Relaxed surfaces of Li2SrBr4 (Cmc21)

Miller indices refer to the conventional cell with roughly a = 4.1 Å, b = 13.0 Å, c = 13.3 Å. A slab's termination, or an adsorbate's site, needn't be the most stable one. Unless it was free, the lattice is the bulk crystal's, which may come from another functional.

A (010) slab (16 Br, 8 Li and 4 Sr atoms), relaxed in r2SCAN:
28
Lattice="4.1258 0 0 0 13.3134 0 0 0 28.0153" pbc="T T F"
Br 0 8.834 7.852
Br 0 12.753 7.851
Sr 2.063 10.796 9.02
Li 0 1.395 9.379
Li 0 6.867 9.376
Br 0 4.127 9.781
Br 2.063 7.278 10.844
Br 2.063 0.966 10.852
Br 0 10.78 11.382
Sr 2.063 4.125 12.079
Li 0 8.367 12.526
Li 0 13.219 12.538
Br 0 2.329 13.673
Br 0 5.92 13.665
Br 2.063 8.986 14.342
Br 2.063 12.577 14.351
Li 2.063 1.71 15.489
Li 2.063 6.562 15.477
Sr 0 10.782 15.936
Br 2.063 4.123 16.633
Br 0 0.621 17.172
Br 0 7.622 17.163
Br 2.063 10.783 18.234
Li 2.063 0.211 18.639
Li 2.063 8.052 18.636
Sr 0 4.139 18.995
Br 2.063 2.177 20.163
Br 2.063 6.097 20.164

A (011) slab (24 Br, 12 Li and 6 Sr atoms), relaxed in r2SCAN with the first 21 atoms held:
42
Lattice="4.1258 0 0 0 18.6848 0 0 0 30.5143" pbc="T T F"
Br 0 13.334 12.136
Li 0 0.843 12.242
Br 2.063 6.677 12.371
Li 2.063 4.228 13.449
Br 0 17.105 13.473
Br 2.063 10.7 13.748
Sr 0 8.382 13.855
Br 2.063 1.705 14.1
Li 0 12.545 14.638
Br 0 4.719 15.233
Br 2.063 14.213 15.387
Li 0 15.989 15.906
Br 2.063 7.957 16.162
Sr 0 1.562 16.416
Br 2.063 17.933 16.806
Li 2.063 5.443 16.913
Br 0 11.277 17.041
Br 2.063 3.02 18.144
Li 0 8.827 18.12
Br 0 15.299 18.419
Sr 2.063 12.981 18.526
Br 0 2.046 7.741
Br 0 6.064 8.838
Li 0 18.512 9.07
Sr 2.063 3.67 9.276
Br 0 16.009 9.417
Li 2.063 7.62 9.987
Br 2.063 0.311 10.596
Br 0 9.565 10.628
Li 2.063 11.162 11.33
Br 0 3.435 11.555
Sr 2.063 15.68 11.679
Br 0 6.257 18.736
Li 2.063 17.514 19.278
Br 2.063 9.276 19.755
Br 0 0.248 20.056
Li 2.063 2.173 20.59
Br 0 12.407 20.774
Sr 2.063 6.177 21.083
Li 0 9.932 21.227
Br 0 3.807 21.608
Br 0 7.768 22.639

A (021) slab (32 Br, 16 Li and 8 Sr atoms), relaxed in r2SCAN with the first 18 atoms held:
56
Lattice="8.2517 0 0 2.0629 14.8397 0 0 0 27.1617" pbc="T T F"
Li 4.126 6.51 12.269
Li 8.252 6.51 12.269
Br 4.126 9.132 12.347
Br 8.252 9.132 12.347
Li 2.063 13.967 12.345
Li 6.189 13.967 12.345
Br 4.126 3.823 12.674
Br 8.252 3.823 12.674
Br 2.063 0.475 13.581
Br 6.189 0.475 13.581
Br 2.063 12.007 14.227
Br 6.189 12.007 14.227
Br 2.063 6.743 14.304
Br 6.189 6.743 14.304
Li 2.063 9.342 14.479
Li 6.189 9.342 14.479
Li 4.126 1.998 14.632
Li 8.252 1.998 14.632
Br 2.049 12.573 7.783
Br 4.138 8.991 8.287
Br 8.24 8.968 8.292
Br 8.243 4.027 8.408
Br 4.136 4.1 8.378
Li 4.104 6.541 8.898
Li 8.271 6.503 8.897
Li 3.687 13.941 9.012
Li 8.673 13.95 9.02
Br 4.128 0.722 9.977
Sr 2.06 10.279 10.097
Br 8.254 0.736 10.186
Sr 6.19 9.933 10.302
Sr 6.159 3.139 10.474
Sr 2.092 3.158 10.463
Br 2.059 6.42 10.522
Br 6.191 6.46 10.514
Br 4.259 12.411 10.847
Br 8.116 12.411 10.854
Br 2.184 3.54 16.01
Br 6.067 3.543 16.006
Br 4.125 9.366 16.213
Br 8.254 9.375 16.226
Sr 4.155 12.884 16.339
Sr 4.124 6.035 16.421
Sr 8.226 12.84 16.357
Sr 8.252 5.717 16.681
Br 8.245 0.386 16.832
Br 4.132 0.427 17.028
Li 2.05 9.381 17.839
Li 6.204 9.353 17.837
Li 1.645 2.055 17.918
Li 6.594 2.056 17.915
Br 2.078 11.833 18.346
Br 6.175 11.779 18.369
Br 2.101 6.941 18.48
Br 6.148 6.925 18.483
Br 8.247 3.465 19.08

A (001) slab (16 Br, 8 Li and 4 Sr atoms), relaxed in r2SCAN with the first 10 atoms held:
28
Lattice="6.872 0 0 -2.4771 7.8711 0 0 0 28.7134" pbc="T T F"
Br 2.938 3.087 12.039
Br 1.7 7.023 12.039
Li 1.644 0.518 12.792
Li 0.406 4.453 12.792
Br -0.516 2 13.694
Br -1.755 5.936 13.694
Li 4.111 3.456 14.357
Li 2.872 7.392 14.357
Br 2.89 0.91 15.047
Br 1.652 4.845 15.047
Br 2.114 7.318 8.249
Li 2.483 0.733 8.291
Br 3.362 3.035 8.274
Br 0.935 0.194 10.218
Sr 3.579 5.427 10.184
Br -0.398 4.303 10.314
Sr 5.12 1.63 10.438
Sr 0.797 2.413 16.701
Br 4.914 3.696 16.847
Sr -0.393 6.36 16.969
Br 3.666 7.654 16.952
Br 1.5 4.626 18.773
Br 2.369 0.925 18.85
Li 3.896 3.376 19.246
Li -0.011 0.145 19.551
Br 4.877 5.683 20.13
Li -0.157 4.165 20.516
Br 5.646 2.008 20.553
